Relaxed surfaces of RbCl5Zr4 (P2/c)

Miller indices refer to the conventional cell with roughly a = 24.6 Å, b = 6.7 Å, c = 6.1 Å, beta = 94.8°. A slab's termination, or an adsorbate's site, needn't be the most stable one. Unless it was free, the lattice is the bulk crystal's, which may come from another functional.

A (100) slab (20 Cl, 4 Rb and 16 Zr atoms), relaxed in r2SCAN+rVV10:
40
Lattice="6.085 0 0 0 6.7443 0 0 0 37.1537" pbc="T T F"
Cl 4.665 0.844 7.936
Cl 1.623 2.529 7.936
Cl 4.665 4.215 7.936
Cl 1.622 5.901 7.936
Zr 0.577 0.843 9.67
Zr 3.62 2.531 9.671
Zr 0.577 4.214 9.671
Zr 3.62 5.902 9.67
Zr 2.562 0.845 12.03
Zr 5.606 2.527 12.034
Zr 2.563 4.217 12.034
Zr 5.605 5.899 12.03
Cl 4.555 0.837 13.761
Cl 1.522 2.536 13.763
Cl 4.564 4.208 13.763
Cl 1.512 5.908 13.761
Rb 3.042 1.686 16.929
Rb 6.084 5.058 16.929
Cl 0.001 1.685 16.986
Cl 3.044 5.059 16.986
Rb 0.001 1.686 20.225
Cl 3.041 1.685 20.168
Rb 3.043 5.058 20.225
Cl 6.084 5.059 20.168
Cl 4.573 0.837 23.392
Cl 1.521 2.536 23.39
Cl 4.563 4.208 23.39
Cl 1.53 5.908 23.392
Zr 0.48 0.845 25.124
Zr 3.522 2.527 25.12
Zr 0.479 4.217 25.12
Zr 3.522 5.899 25.124
Zr 2.465 0.843 27.483
Zr 5.508 2.531 27.483
Zr 2.465 4.214 27.483
Zr 5.508 5.902 27.483
Cl 4.463 0.844 29.218
Cl 1.42 2.529 29.218
Cl 4.462 4.215 29.218
Cl 1.42 5.901 29.218

A (12-1) slab (80 Cl, 16 Rb and 64 Zr atoms), relaxed in r2SCAN+rVV10 with the first 68 atoms held:
160
Lattice="13.9138 0 0 -3.4252 24.3896 0 0 0 28.8512" pbc="T T F"
Cl 1.829 10.591 12.079
Cl 5.309 10.59 12.078
Cl 8.788 10.59 12.078
Cl 12.264 10.591 12.078
Zr 0.065 17.793 12.5
Zr 3.538 17.797 12.496
Zr 7.019 17.798 12.501
Zr 10.498 17.793 12.496
Cl 1.727 4.793 12.58
Cl 5.224 4.791 12.588
Cl 8.694 4.79 12.573
Cl 12.17 4.794 12.592
Cl 3.479 1.592 12.831
Rb 10.436 1.639 12.828
Rb 0.053 22.751 13.083
Cl 7.01 22.798 13.079
Cl -1.681 19.596 13.319
Cl 1.795 19.6 13.338
Cl 5.265 19.599 13.323
Cl 8.761 19.596 13.331
Zr -0.009 6.597 13.415
Zr 3.469 6.592 13.409
Zr 6.951 6.592 13.414
Zr 10.424 6.597 13.411
Cl -1.775 13.799 13.833
Cl 1.701 13.8 13.832
Cl 5.18 13.8 13.833
Cl 8.659 13.799 13.831
Zr 1.733 9.018 14.19
Zr 5.21 9.017 14.187
Zr 8.687 9.019 14.191
Zr 12.165 9.019 14.189
Cl 7.774 1.706 14.301
Rb 0.817 1.753 14.297
Cl -2.608 22.913 14.55
Rb 4.349 22.866 14.554
Zr -0.044 15.602 14.664
Zr 3.433 15.602 14.661
Zr 6.915 15.6 14.662
Zr 10.393 15.6 14.661
Cl -0.014 10.819 15.018
Cl 3.465 10.819 15.019
Cl 6.942 10.82 15.018
Cl 10.421 10.82 15.02
Zr -1.784 18.027 15.437
Zr 1.697 18.027 15.442
Zr 5.176 18.022 15.436
Zr 8.656 18.023 15.44
Cl -0.099 5.02 15.528
Cl 3.372 5.019 15.514
Cl 6.847 5.024 15.533
Cl 10.319 5.023 15.52
Cl 12.07 1.821 15.772
Rb 5.113 1.868 15.768
Cl 1.688 23.028 16.02
Rb 8.644 22.981 16.023
Zr 12.061 6.822 16.35
Cl -0.057 19.828 16.264
Cl 3.439 19.826 16.272
Cl 6.91 19.825 16.259
Cl 10.386 19.83 16.278
Zr 1.628 6.822 16.355
Zr 5.101 6.826 16.352
Zr 8.582 6.827 16.356
Cl -0.142 14.03 16.774
Cl 3.337 14.028 16.772
Cl 6.816 14.028 16.773
Cl 10.292 14.03 16.773
Cl 5.318 14.962 6.887
Cl 1.863 13.938 7.312
Cl 8.774 13.919 7.345
Cl -1.645 14.078 7.279
Cl 7.325 0.188 8.695
Zr 3.539 15.259 8.741
Zr 7.103 15.265 8.744
Zr 0.141 15.243 8.753
Zr 10.508 15.246 8.769
Rb 1.612 22.435 8.942
Cl 10.49 7.339 8.953
Cl 3.539 7.662 8.961
Cl 7.082 4.836 9.336
Cl -0.006 4.9 9.251
Cl 3.543 4.606 9.568
Zr 1.854 17.544 9.617
Zr 8.812 17.552 9.617
Zr -1.616 17.551 9.711
Zr 5.334 17.561 9.857
Rb 1.882 1.823 10.054
Cl 3.567 19.512 10.145
Cl -1.207 23.056 10.069
Cl 7.108 19.506 10.203
Cl 0.129 19.463 10.251
Cl 10.547 19.459 10.257
Rb 5.565 22.474 10.275
Zr 1.756 6.389 10.515
Zr 5.315 6.386 10.515
Zr 8.665 6.433 10.549
Zr 12.325 6.428 10.55
Cl 3.515 13.613 10.723
Cl 7.017 13.614 10.723
Cl 0.051 13.618 10.754
Cl 10.48 13.624 10.773
Rb 6.286 1.683 11.325
Zr 0.084 8.725 11.317
Zr 7.031 8.723 11.313
Zr 3.563 8.79 11.26
Zr 10.524 8.788 11.271
Cl 13.137 1.283 11.447
Zr 1.79 15.376 11.734
Zr 8.73 15.382 11.736
Rb 9.983 22.538 11.692
Zr 5.263 15.333 11.766
Zr -1.684 15.366 11.757
Cl 2.886 22.822 11.788
Cl 2.28 1.798 17.063
Zr 3.376 9.243 17.117
Zr 10.35 9.237 17.116
Zr -0.096 9.287 17.085
Zr 6.85 9.253 17.094
Rb 9.097 2.081 17.16
Cl 5.943 23.337 17.404
Zr -1.865 15.896 17.538
Zr 5.082 15.894 17.534
Rb -1.12 22.936 17.526
Zr 1.603 15.829 17.591
Zr 8.556 15.831 17.58
Cl 1.651 11.007 18.128
Cl 5.115 11.001 18.097
Cl 8.6 10.995 18.078
Cl 12.063 11.005 18.129
Zr -0.149 18.233 18.336
Zr 3.411 18.23 18.336
Zr 6.755 18.191 18.301
Zr 10.415 18.186 18.302
Rb 13.515 2.146 18.576
Cl 11.972 5.113 18.648
Cl 5.038 5.156 18.6
Cl 8.533 5.16 18.595
Cl 1.599 5.107 18.707
Cl 6.373 1.564 18.783
Rb 3.284 22.797 18.797
Zr -0.167 7.058 18.994
Zr 6.782 7.068 19.14
Zr 3.312 7.075 19.234
Zr 10.268 7.068 19.234
Cl 1.624 20.013 19.283
Cl -1.916 19.783 19.515
Cl 5.172 19.719 19.601
Rb 3.554 2.185 19.909
Cl 1.627 16.958 19.89
Cl 8.59 17.28 19.899
Zr 1.627 9.36 20.11
Zr 5.025 9.377 20.098
Zr 8.572 9.373 20.082
Zr 11.977 9.354 20.107
Cl 1.267 0.041 20.156
Cl 3.303 10.681 21.539
Cl 10.306 10.7 21.506
Cl 6.811 10.541 21.573
Cl -0.152 9.657 21.964

A (22-1) slab (80 Cl, 16 Rb and 64 Zr atoms), relaxed in r2SCAN+rVV10 with the first 64 atoms held:
160
Lattice="13.9138 0 0 5.1662 24.7942 0 0 0 27.2935" pbc="T T F"
Cl 12.07 2.142 11.478
Rb 5.113 2.189 11.469
Zr 5.07 16.269 11.633
Zr 8.548 16.271 11.636
Zr 12.025 16.27 11.633
Zr 15.507 16.269 11.635
Zr 3.365 9.679 11.947
Zr 6.843 9.679 11.946
Zr 10.324 9.677 11.947
Zr 13.801 9.677 11.944
Zr 6.807 18.771 12.116
Zr 10.289 18.772 12.121
Zr 13.767 18.766 12.116
Zr 17.248 18.767 12.12
Cl 10.279 23.805 12.102
Rb 17.236 23.759 12.111
Cl 5.099 11.566 12.557
Cl 8.578 11.564 12.555
Cl 12.057 11.564 12.556
Cl 15.533 11.565 12.555
Cl 5.064 20.66 12.738
Cl 8.534 20.658 12.724
Cl 12.03 20.656 12.732
Cl 15.502 20.654 12.72
Cl 2.452 2.431 12.924
Rb 9.409 2.477 12.915
Cl 14.575 24.094 13.549
Rb 7.618 24.048 13.558
Cl 4.997 5.868 13.741
Cl 8.493 5.867 13.749
Cl 11.963 5.864 13.735
Cl 1.525 5.871 13.753
Cl 4.97 14.96 13.917
Cl 8.449 14.96 13.918
Cl 11.928 14.959 13.916
Cl 15.408 14.959 13.917
Cl 6.748 2.719 14.371
Rb 13.705 2.765 14.362
Zr 3.26 7.758 14.357
Zr 6.738 7.753 14.352
Zr 10.22 7.754 14.357
Zr 13.693 7.758 14.353
Zr 6.702 16.847 14.526
Zr 10.184 16.846 14.527
Zr 13.662 16.845 14.526
Zr 17.139 16.848 14.529
Zr 5.002 10.254 14.84
Zr 8.479 10.253 14.837
Zr 11.956 10.256 14.84
Zr 15.434 10.255 14.838
Zr 4.966 19.348 15.014
Zr 8.445 19.343 15.009
Zr 11.926 19.343 15.013
Zr 15.399 19.347 15.009
Rb 11.913 24.336 15.004
Cl 18.871 24.382 14.995
Cl 3.255 12.141 15.448
Cl 6.734 12.141 15.449
Cl 10.211 12.142 15.448
Cl 13.69 12.142 15.45
Cl 6.708 21.233 15.624
Cl 10.18 21.23 15.612
Cl 13.655 21.237 15.63
Cl 17.126 21.234 15.616
Cl 5.106 7.41 6.89
Cl 1.603 5.431 7.041
Cl 8.589 5.429 7.035
Cl 12.051 14.733 7.131
Cl 5.088 14.501 7.315
Cl 8.575 14.262 7.437
Cl 15.519 14.27 7.439
Cl 12.049 5.085 7.554
Zr 3.212 6.686 8.545
Rb 10.635 1.798 8.636
Zr 6.998 6.688 8.556
Zr 10.284 6.704 8.603
Zr 13.831 6.701 8.603
Cl 3.727 1.736 8.663
Zr 3.295 15.765 8.696
Zr 6.89 15.757 8.696
Zr 10.26 15.762 8.686
Zr 13.843 15.775 8.689
Zr 5.112 9.092 8.964
Zr 8.544 9.098 9.184
Zr 12.065 9.088 9.163
Zr 15.589 9.093 9.187
Zr 15.533 18.176 9.249
Cl 15.882 23.535 9.211
Zr 8.576 18.157 9.255
Rb 8.844 23.478 9.253
Zr 5.096 18.197 9.379
Zr 12.047 18.209 9.415
Cl 10.311 11.026 9.545
Cl 13.822 11.023 9.541
Cl 3.426 11.026 9.557
Cl 6.791 11.028 9.562
Cl 6.86 20.121 9.693
Cl 13.801 20.146 9.707
Cl 17.26 20.108 9.739
Cl 10.289 20.175 9.676
Cl 7.968 1.91 10.146
Rb 1.002 1.993 10.097
Cl 3.335 5.316 10.706
Cl 6.816 5.332 10.725
Rb 13.183 23.566 10.702
Cl 10.307 5.336 10.787
Cl 13.763 5.335 10.79
Cl 6.206 23.673 10.778
Cl 3.327 14.413 10.887
Cl 6.802 14.413 10.888
Cl 10.282 14.414 10.876
Cl 13.759 14.417 10.872
Zr 5.076 7.205 11.415
Zr 1.617 7.176 11.508
Zr 8.553 7.18 11.511
Zr 12.04 7.196 11.514
Cl 10.865 2.808 15.723
Rb 3.807 3.028 15.995
Rb 16.018 24.39 16.387
Cl 9.35 24.628 16.67
Cl 13.637 6.442 16.806
Cl 3.243 6.451 16.785
Cl 6.679 6.475 16.785
Cl 10.198 6.421 16.872
Cl 6.646 15.533 16.927
Cl 17.115 15.536 16.917
Cl 13.626 15.554 16.95
Cl 10.139 15.545 16.954
Rb 8.097 3.533 17.068
Zr 8.449 8.398 17.099
Zr 15.396 8.386 17.111
Zr 11.925 8.434 17.238
Zr 4.957 8.432 17.263
Zr 8.391 17.497 17.338
Zr 15.362 17.506 17.348
Zr 4.916 17.447 17.447
Zr 11.873 17.502 17.387
Cl 0.82 2.762 17.461
Zr 3.286 10.864 17.714
Zr 6.644 10.867 17.714
Zr 10.254 10.867 17.714
Zr 13.603 10.86 17.715
Rb 6.505 24.48 17.773
Zr 6.718 19.934 17.888
Zr 10.144 19.934 17.886
Zr 13.586 19.927 17.89
Zr 17.05 19.943 17.892
Rb 11.879 3.142 18.599
Cl 4.905 21.823 18.617
Cl 9.282 1.065 18.74
Cl 5.472 3.259 18.683
Cl 4.969 12.418 18.908
Cl 15.346 21.585 18.892
Cl 11.931 12.382 18.954
Cl 11.873 21.527 19.045
Cl 8.449 12.115 19.095
Cl 15.407 12.128 19.087
Cl 8.395 21.465 19.109
Rb 6.181 0.304 19.236
Cl 4.926 18.861 19.568

A (42-1) slab (100 Cl, 20 Rb and 80 Zr atoms), relaxed in r2SCAN+rVV10 with the first 80 atoms held:
200
Lattice="13.9138 0 0 -5.4784 26.5847 0 0 0 30.6798" pbc="T T F"
Cl 3.06 3.309 13.287
Rb 10.016 3.266 13.306
Cl 0.399 6.826 13.346
Rb 7.355 6.868 13.326
Cl -0.528 10.364 13.406
Cl 2.943 10.359 13.395
Cl 6.44 10.359 13.403
Cl 9.91 10.353 13.39
Zr -0.533 14.879 13.511
Zr 2.949 14.878 13.513
Zr 6.426 14.877 13.51
Zr 9.903 14.88 13.512
Zr -2.274 12.336 13.581
Zr 1.206 12.337 13.585
Zr 4.685 12.331 13.581
Zr 8.166 12.333 13.585
Cl -2.277 16.854 13.697
Cl 1.202 16.852 13.696
Cl 4.681 16.853 13.696
Cl 8.157 16.853 13.696
Cl -2.405 20.463 14.286
Cl 1.074 20.463 14.286
Cl 4.553 20.462 14.285
Cl 8.032 20.462 14.286
Zr -2.409 24.985 14.401
Zr 1.069 24.978 14.398
Zr 4.55 24.98 14.401
Zr 8.023 24.983 14.397
Zr -4.15 22.439 14.472
Zr -0.673 22.438 14.469
Zr 2.809 22.436 14.471
Zr 6.286 22.436 14.47
Cl 1.315 0.372 14.579
Cl 4.811 0.372 14.587
Cl 8.282 0.367 14.576
Cl 11.758 0.378 14.592
Cl 7.356 3.905 14.636
Rb 0.399 3.863 14.656
Cl 4.694 7.422 14.695
Rb 11.652 7.465 14.676
Rb 4.694 4.458 16.004
Cl 11.651 4.501 15.985
Cl 8.99 8.018 16.043
Rb 2.033 8.061 16.024
Cl 4.588 11.545 16.088
Cl -2.379 11.551 16.093
Cl 1.117 11.551 16.101
Cl 8.063 11.556 16.104
Zr -2.373 16.071 16.21
Zr 1.103 16.069 16.208
Zr 4.581 16.072 16.21
Zr 8.059 16.072 16.209
Zr -0.637 13.523 16.278
Zr 2.844 13.525 16.283
Zr 6.317 13.528 16.279
Zr 9.798 13.53 16.282
Cl -0.641 18.045 16.394
Cl 2.835 18.046 16.393
Cl 6.314 18.046 16.395
Cl 9.794 18.045 16.393
Cl -4.249 21.656 16.984
Cl -0.769 21.654 16.983
Cl 2.71 21.655 16.984
Cl 6.186 21.655 16.983
Zr -4.253 26.171 17.095
Zr -0.772 26.172 17.099
Zr 2.701 26.175 17.094
Zr 6.182 26.177 17.099
Zr -2.514 23.629 17.169
Zr 0.964 23.628 17.168
Zr 4.442 23.631 17.17
Zr 7.918 23.63 17.167
Cl 2.96 1.56 17.274
Cl 6.436 1.57 17.29
Cl 9.906 1.564 17.277
Cl 13.402 1.565 17.285
Cl 2.033 5.098 17.334
Rb 8.99 5.055 17.354
Cl -0.628 8.614 17.392
Rb 6.329 8.657 17.374
Cl 1.119 20.512 7.253
Cl 4.574 18.547 7.904
Cl -2.331 18.575 7.863
Cl 11.439 4.323 8.078
Cl 8.077 18.465 8.265
Zr 1.129 22.606 8.925
Zr -0.77 20.181 9.049
Zr 3.007 20.174 9.045
Cl 6.322 24.633 9.032
Cl -2.244 11.462 9.138
Cl 4.701 11.492 9.135
Zr -4.071 20.185 9.077
Zr 6.318 20.185 9.081
Zr -2.317 22.65 9.129
Zr 4.559 22.643 9.127
Zr 8.084 22.641 9.14
Cl -4.081 24.635 9.05
Cl -0.567 24.624 9.06
Cl 2.813 24.626 9.064
Rb 8.765 5.266 9.327
Rb 11.287 1.572 9.353
Cl 2.011 4.809 9.479
Cl 1.24 9.432 10.054
Cl 8.172 9.404 10.103
Rb -0.859 5.645 10.475
Cl 8.561 2.256 10.606
Rb 1.709 2.092 10.707
Cl 6.028 5.977 10.675
Zr -2.249 13.646 10.82
Zr 4.726 13.66 10.821
Zr 6.541 11.206 10.949
Zr 9.826 11.188 10.945
Zr 8.197 13.637 10.886
Zr 1.232 13.659 10.896
Cl -0.536 15.636 10.873
Cl 2.992 15.638 10.875
Cl 6.44 15.633 10.888
Cl 9.945 15.628 10.882
Zr -0.402 11.212 10.962
Zr 2.864 11.228 10.955
Cl 2.847 19.298 11.449
Cl -0.638 19.296 11.45
Cl 6.336 19.322 11.503
Cl 9.781 19.319 11.499
Zr 1.104 21.282 11.733
Zr -4.104 23.816 11.697
Zr -0.62 23.814 11.678
Zr 2.834 23.825 11.68
Zr 6.315 23.818 11.699
Zr -2.371 21.273 11.818
Zr 4.576 21.278 11.821
Zr 8.062 21.295 11.829
Cl 12.833 2.668 11.927
Rb 5.87 3.036 11.902
Rb 3.172 6.357 11.92
Cl -2.353 25.803 11.87
Cl 1.097 25.798 11.872
Cl 4.577 25.787 11.876
Cl 8.067 25.783 11.861
Cl 10.242 6.381 11.979
Cl 6.104 5.542 18.701
Rb -0.74 5.567 18.76
Rb 10.476 8.888 18.778
Cl 3.513 9.255 18.753
Cl -0.694 12.705 18.81
Cl 2.8 12.725 18.819
Cl 6.29 12.721 18.804
Cl 9.771 12.71 18.807
Zr -0.676 17.235 18.862
Zr 2.805 17.213 18.851
Zr 6.292 17.23 18.859
Zr 9.763 17.226 18.947
Zr -2.426 14.694 19.002
Zr 1.058 14.692 18.983
Zr 4.552 14.69 18.981
Zr 8.033 14.683 19
Cl -2.409 19.213 19.23
Cl 1.086 19.19 19.181
Cl 4.531 19.186 19.177
Cl 8.02 19.21 19.231
Zr 2.834 0.712 19.717
Zr 6.519 0.735 19.735
Zr 9.805 0.717 19.731
Zr 13.482 0.695 19.724
Cl -2.511 22.872 19.806
Cl 0.922 22.881 19.797
Cl 4.428 22.875 19.792
Cl 7.876 22.87 19.805
Zr -4.278 24.849 19.784
Zr 2.67 24.871 19.794
Zr 6.142 24.848 19.859
Zr -0.798 24.862 19.86
Cl 10.318 5.947 20.005
Rb 0.723 9.831 19.973
Cl 7.785 9.667 20.074
Rb 3.291 6.279 20.205
Cl 1.192 2.491 20.626
Cl 8.174 2.519 20.577
Cl 0.421 7.114 21.201
Rb 5.059 10.352 21.326
Rb 7.58 6.657 21.353
Cl 11.644 0.432 21.545
Cl 4.676 0.461 21.542
Zr 2.784 15.867 21.54
Cl -2.48 13.884 21.62
Cl 1.034 13.873 21.629
Cl 4.546 13.875 21.648
Cl 8.054 13.882 21.616
Zr -0.73 15.858 21.55
Zr 6.308 15.865 21.553
Zr -2.276 18.327 21.631
Zr 1.024 18.323 21.603
Zr 4.55 18.323 21.599
Zr 7.861 18.334 21.635
Zr 9.739 15.902 21.754
Cl 2.79 20.044 22.415
Cl 4.906 7.6 22.602
Cl -0.716 19.933 22.816
Cl 6.293 19.961 22.776
Cl 9.749 17.996 23.427

A (112) slab (100 Cl, 20 Rb and 80 Zr atoms), relaxed in r2SCAN+rVV10:
200
Lattice="14.7977 0 0 -5.2559 24.7753 0 0 0 29.5476" pbc="T T F"
Cl 2.287 6.491 7.361
Cl 2.958 13.534 7.494
Cl 7.828 4.918 7.666
Cl -0.772 9.255 8.074
Cl 5.683 0.099 8.172
Cl -0.149 18.451 8.246
Rb 13.115 0.195 8.297
Zr 7.057 16.763 8.342
Zr 4.922 14.762 8.521
Cl 8.811 13.019 8.589
Zr 12.009 7.844 8.741
Cl 7.8 21.907 8.809
Cl 5.023 9.562 8.875
Zr -2.147 16.98 8.907
Rb 0.348 21.914 8.948
Zr 9.836 5.686 8.968
Cl -0.784 4.078 9.123
Zr 10.593 14.775 9.118
Cl 5.715 18.79 9.158
Zr 3.056 7.982 9.268
Cl -0.116 13.194 9.31
Zr 1.131 5.739 9.488
Cl 10.368 0.681 9.607
Zr 1.898 14.811 9.585
Rb 3.035 0.745 9.659
Cl 4.994 4.231 9.742
Cl 10.847 9.897 9.694
Zr 3.75 17.128 9.706
Cl -3.369 18.972 9.886
Zr 7.047 5.852 10.038
Zr 8.891 8.17 10.085
Zr 9.441 17.268 10.137
Cl 5.659 13.119 10.344
Zr 7.729 14.742 10.348
Rb 5.041 22.327 10.29
Cl -2.381 22.385 10.306
Zr -0.098 8.263 10.443
Cl 1.908 9.985 10.362
Zr 0.559 17.38 10.598
Cl 2.496 19.233 10.569
Rb 7.332 1.029 10.736
Zr 12.867 5.836 10.69
Cl 10.834 4.162 10.769
Zr -1.232 14.937 10.837
Cl -0.013 0.917 10.869
Cl 11.528 13.256 10.955
Zr 5.758 8.39 11.101
Cl 7.697 10.227 11.142
Zr 3.931 5.981 11.302
Cl 1.897 4.264 11.433
Zr 6.465 17.429 11.44
Cl 8.354 19.283 11.378
Rb 9.488 22.51 11.518
Cl 2.068 22.613 11.527
Cl 2.541 13.394 11.635
Cl -1.23 10.286 11.765
Zr 4.546 15.083 11.776
Zr 11.646 8.49 11.903
Cl -0.56 19.41 11.93
Zr -2.489 17.624 12.048
Cl 7.674 4.434 12.112
Zr 9.701 6.12 12.183
Zr 10.387 15.257 12.317
Cl 4.45 1.237 12.412
Rb 11.844 1.235 12.409
Cl 4.614 10.403 12.433
Zr 2.681 8.625 12.519
Cl 8.472 13.436 12.497
Zr 0.729 6.276 12.738
Cl 5.299 19.482 12.652
Zr 3.343 17.768 12.786
Cl 13.59 4.486 12.861
Zr 1.408 15.419 12.904
Cl -0.528 13.645 13.034
Cl 6.566 22.845 13.014
Rb -0.83 22.857 13.056
Cl 10.472 10.495 13.152
Zr 8.511 8.756 13.273
Cl -3.658 19.631 13.292
Zr 6.553 6.413 13.411
Cl 4.609 4.652 13.525
Zr 9.202 17.872 13.458
Cl 8.846 1.44 13.678
Rb 1.458 1.48 13.729
Cl 1.496 10.651 13.733
Zr 7.285 15.475 13.688
Cl 5.341 13.693 13.825
Zr -0.446 8.892 13.864
Zr 0.242 18.035 14.048
Cl 2.198 19.787 14.022
Zr 12.423 6.495 14.123
Cl 10.484 4.704 14.259
Zr -1.7 15.656 14.278
Cl -3.822 23.1 14.348
Cl 11.171 13.88 14.411
Rb 3.573 23.068 14.365
Zr 5.408 9.03 14.534
Cl 7.372 10.763 14.525
Cl 8.033 19.879 14.704
Cl 1.509 4.896 14.843
Zr 3.457 6.663 14.758
Zr 6.084 18.112 14.79
Cl 2.17 14.013 15.023
Zr 4.133 15.745 15.014
Cl -1.629 10.895 15.137
Rb 5.969 1.707 15.183
Cl 13.364 1.675 15.2
Zr 11.241 9.119 15.269
Cl -0.942 20.071 15.289
Zr -2.882 18.28 15.424
Cl 7.344 4.988 15.526
Zr 9.3 6.74 15.5
Cl 4.201 11.082 15.722
Zr 9.988 15.883 15.683
Cl 8.046 14.125 15.814
Rb 8.084 23.295 15.818
Zr 2.257 9.301 15.859
Cl 0.695 23.335 15.869
Cl 4.933 20.123 16.022
Zr 0.339 6.903 16.09
Zr 2.989 18.362 16.137
Cl 13.199 5.144 16.255
Zr 1.031 16.02 16.275
Cl -0.93 14.28 16.396
Cl 2.976 1.93 16.533
Rb 10.371 1.919 16.492
Cl 10.07 11.131 16.514
Zr 8.134 9.356 16.644
Cl -4.049 20.289 16.686
Zr 6.199 7.008 16.762
Zr 8.813 18.499 16.81
Cl 4.242 5.293 16.895
Zr 6.861 16.151 17.028
Cl 1.07 11.34 17.051
Cl 4.928 14.373 17.114
Rb -2.302 23.541 17.139
Cl 5.092 23.538 17.135
Zr -0.845 9.518 17.23
Zr -0.159 18.655 17.365
Cl 1.868 20.341 17.436
Zr 12.031 7.151 17.5
Cl 10.101 5.365 17.618
Zr -2.104 16.285 17.645
Zr 4.996 9.692 17.771
Cl 10.772 14.489 17.782
Cl 7.001 11.381 17.913
Cl 7.474 2.163 18.021
Rb 0.053 2.266 18.03
Zr 3.077 7.346 18.108
Cl 7.645 20.512 18.114
Cl 1.188 5.492 18.17
Zr 5.61 18.795 18.246
Cl 1.845 14.548 18.405
Zr 3.784 16.385 18.446
Cl -1.987 11.519 18.593
Zr 10.774 9.838 18.711
Cl 9.554 23.859 18.679
Cl -1.293 20.613 18.779
Rb 2.21 23.746 18.812
Zr 8.983 7.395 18.95
Zr -3.325 18.94 18.858
Cl 7.046 5.542 18.978
Zr 9.64 16.513 19.105
Cl 11.923 2.39 19.242
Zr 1.813 10.034 19.199
Cl 3.883 11.657 19.203
Cl 7.634 14.79 19.186
Rb 4.501 2.449 19.258
Zr 0.101 7.507 19.41
Zr 0.651 16.605 19.462
Zr 2.495 18.923 19.509
Cl 12.911 5.803 19.661
Zr 5.792 7.647 19.842
Cl 4.547 20.545 19.805
Cl -1.305 14.878 19.854
Rb 6.506 24.03 19.888
Cl -0.826 24.095 19.94
Zr 7.644 9.964 19.963
Zr 8.411 19.036 20.059
Cl 9.658 11.582 20.238
Zr 6.486 16.793 20.28
Cl 3.827 5.985 20.39
Zr -1.051 10 20.43
Cl 10.326 20.697 20.425
Rb 9.194 2.861 20.599
Zr 11.689 7.796 20.64
Zr -0.294 19.089 20.58
Cl 1.742 2.868 20.738
Cl 4.519 15.214 20.673
Zr -2.467 16.931 20.807
Zr 4.62 10.013 21.026
Cl 0.731 11.757 20.958
Zr 2.485 8.012 21.205
Cl 9.691 6.324 21.302
Rb -3.574 24.581 21.25
Cl 3.858 24.676 21.376
Cl 10.314 15.521 21.474
Cl 1.714 19.858 21.882
Cl 6.584 11.241 22.053
Cl 7.255 18.285 22.186

A (110) slab (40 Cl, 8 Rb and 32 Zr atoms), relaxed in r2SCAN+rVV10:
80
Lattice="6.085 0 0 2.1689 25.2337 0 0 0 28.7747" pbc="T T F"
Cl 6.63 15.235 7.243
Zr 3.566 7.37 8.173
Cl 3.669 18.301 8.174
Cl 1.53 3.674 8.544
Zr 5.687 5.361 8.712
Cl 4.826 9.467 8.938
Zr 5.651 16.866 8.929
Cl 5.957 0.299 9.257
Rb 2.918 0.377 9.301
Zr 1.546 14.709 9.519
Zr 0.79 7.907 9.621
Cl 3.533 13.094 9.596
Cl 6.668 18.98 9.943
Rb 2.111 22.394 10.069
Cl 5.156 22.493 10.053
Zr 2.566 5.487 10.161
Zr 2.636 17.335 10.374
Cl 4.648 3.917 10.551
Cl 1.728 10.078 10.715
Zr 4.554 15.054 11.009
Zr 3.711 8.344 11.143
Cl 6.61 13.425 11.474
Cl 3.638 19.479 11.622
Zr 5.642 6.071 11.831
Zr 5.637 17.802 12.106
Cl 1.525 4.363 12.301
Cl 4.735 10.478 12.312
Cl 3.024 1.127 12.426
Rb 6.062 1.147 12.407
Zr 1.547 15.541 12.721
Zr 6.724 8.821 12.803
Cl 3.544 13.866 13.172
Cl 6.679 19.922 13.244
Cl 2.154 23.247 13.202
Rb 5.196 23.188 13.217
Zr 2.595 6.516 13.398
Zr 2.603 18.268 13.714
Cl 4.579 4.842 13.888
Cl 1.678 10.929 13.986
Zr 3.681 9.256 14.41
Zr 4.572 15.978 14.364
Cl 6.576 14.304 14.789
Cl 3.675 20.392 14.887
Zr 5.651 6.966 15.061
Zr 5.659 18.717 15.377
Cl 1.575 5.312 15.53
Rb 3.058 2.046 15.557
Cl 6.1 1.987 15.572
Cl 4.71 11.368 15.603
Zr 1.53 16.413 15.972
Zr 6.707 9.692 16.053
Cl 5.23 24.107 16.348
Rb 2.192 24.086 16.367
Cl 3.519 14.756 16.463
Cl 6.729 20.87 16.474
Zr 2.617 7.431 16.669
Zr 2.612 19.163 16.944
Cl 4.616 5.754 17.153
Cl 1.644 11.808 17.301
Zr 4.543 16.889 17.631
Zr 3.7 10.18 17.766
Cl 6.526 15.156 18.059
Cl 3.606 21.317 18.224
Zr 5.618 7.898 18.401
Zr 5.688 19.746 18.613
Cl 3.098 2.741 18.722
Rb 6.143 2.839 18.706
Cl 1.586 6.254 18.832
Cl 4.721 12.14 19.178
Zr 7.464 17.327 19.154
Zr 6.708 10.524 19.256
Cl 2.297 24.935 19.517
Rb 5.335 24.857 19.474
Zr 2.603 8.368 19.845
Cl 3.427 15.767 19.837
Zr 2.566 19.872 20.063
Cl 6.723 21.56 20.231
Cl 4.585 6.933 20.6
Zr 4.688 17.864 20.601
Cl 1.623 9.999 21.532
